Relaxed structures from a DFT study of Cu substituting for Al at the coincidence interface of Al-terminated θ-CuAl2(001) with TiN(001)

They can include metastable forms and reference structures, such as a clean host or a free molecule. Learned potentials proposed many of the starting structures, and made any amorphous part.

A slab (Al47Cu25N32Ti32), relaxed in r2SCAN with the first 28 atoms held:
136
Lattice="6.0007 6.0007 0 -6.0007 6.0007 0 0 0 34.26" pbc="T T F"
N 0.001 3.001 12.831
N -2.999 6.002 12.831
N 3.002 6.001 12.831
N 0.001 9.002 12.831
N 0.001 0.001 12.852
Ti 1.492 1.51 12.868
N -2.999 3.001 12.852
N 3.002 3.001 12.852
Ti -4.491 4.51 12.868
Ti -1.49 4.492 12.868
Ti 1.51 4.51 12.868
N 0.001 6.001 12.852
Ti -1.508 7.493 12.868
Ti 1.492 7.511 12.868
Ti 4.493 7.492 12.868
Ti -1.49 10.493 12.868
Cu 0.001 0.001 14.768
Cu -2.999 3.001 14.768
Cu 3.002 3.001 14.768
Cu 0.001 6.001 14.768
Al 0.996 2.006 15.966
Al -0.994 3.996 15.966
Al -3.994 5.006 15.966
Al 2.007 5.006 15.966
Al -2.004 6.997 15.966
Al 3.997 6.996 15.966
Al 0.996 8.007 15.966
Al -0.994 9.997 15.966
N -1.499 1.501 6.492
N 1.501 1.501 6.493
N -4.499 4.501 6.492
N -1.499 4.501 6.493
N 1.501 4.501 6.492
N 4.502 4.501 6.493
N -1.499 7.502 6.492
N 1.501 7.502 6.493
Ti 0.001 0.001 6.655
Ti -2.999 3.001 6.655
Ti 0.001 3.001 6.654
Ti 3.002 3.001 6.656
Ti -2.999 6.001 6.654
Ti 0.001 6.001 6.655
Ti 3.001 6.002 6.654
Ti 0.001 9.002 6.654
N 0.001 0.001 8.642
N -2.999 3.001 8.643
N 0.001 3.001 8.63
N 3.002 3.001 8.643
N -2.999 6.001 8.63
N 0.001 6.001 8.643
N 3.002 6.002 8.63
N 0.001 9.002 8.63
Ti -1.5 1.5 8.662
Ti 1.501 1.502 8.662
Ti -4.499 4.502 8.662
Ti -1.499 4.501 8.662
Ti 1.502 4.502 8.662
Ti 4.502 4.501 8.662
Ti -1.499 7.501 8.662
Ti 1.501 7.502 8.662
Ti 0.001 3.001 10.744
Ti -2.999 6.001 10.744
Ti 3.001 6.002 10.745
Ti 0.002 9.002 10.744
Ti 0.001 0.001 10.751
N 1.5 1.503 10.803
Ti -2.999 3.001 10.752
Ti 3.002 3.001 10.751
N -4.498 4.503 10.803
N -1.497 4.5 10.802
N 1.503 4.503 10.803
Ti 0.001 6.002 10.752
N -1.501 7.5 10.803
N 1.5 7.503 10.802
N 4.5 7.5 10.803
N -1.497 10.5 10.803
Cu -2.998 3.001 17.171
Cu 3.003 3.002 17.179
Cu -5.998 6.002 17.173
Cu 0.003 6.001 17.177
Al 0.954 9.958 18.35
Al -0.95 2.047 18.351
Al 0.957 3.958 18.361
Al -2.042 5.046 18.352
Al 3.959 5.043 18.358
Al -3.953 6.961 18.359
Al 2.044 6.959 18.353
Al -0.948 8.049 18.36
Cu 0.001 0.004 19.566
Cu -2.997 3.001 19.557
Cu 0.002 6.003 19.573
Cu -2.996 9.002 19.58
Al 0.967 2.042 20.749
Al -0.952 3.963 20.737
Al -3.962 5.042 20.728
Al 3.961 6.961 20.731
Al 0.96 8.039 20.744
Al 2.038 5.037 20.755
Al -2.034 6.967 20.759
Al -0.959 9.966 20.751
Cu 0 0.004 21.949
Cu -2.999 3.004 21.929
Cu 3.004 3.007 21.973
Cu 0.004 6.001 21.964
Al -0.946 2.053 23.127
Al -2.039 5.055 23.133
Al 2.044 6.948 23.149
Al 0.937 9.948 23.124
Al 0.979 3.972 23.183
Al 3.968 5.023 23.177
Al -3.96 6.973 23.152
Al -0.966 8.039 23.179
Cu 2.986 9.008 24.294
Cu -0.001 11.992 24.337
Cu 0.005 5.995 24.372
Cu -3.003 8.996 24.393
Al 3.939 6.953 25.441
Al 0.943 2.035 25.511
Al -0.964 3.925 25.477
Al -3.937 5.066 25.47
Al -2.031 6.968 25.544
Al 0.92 8.065 25.495
Al 2.034 5.025 25.605
Al -1.019 9.999 25.631
Cu 2.978 9.019 26.713
Cu -5.944 6.02 26.778
Cu 0.001 5.965 26.85
Cu 2.955 3.009 26.899
Cu 3.798 5.36 27.47
Al 0.679 3.684 27.742
Al -2.049 4.994 27.781
Al -3.871 6.872 27.766
Al 2.038 7.01 27.804
Al -0.881 8.106 27.774
Al 0.96 9.958 27.751
Al -1.229 1.796 27.918
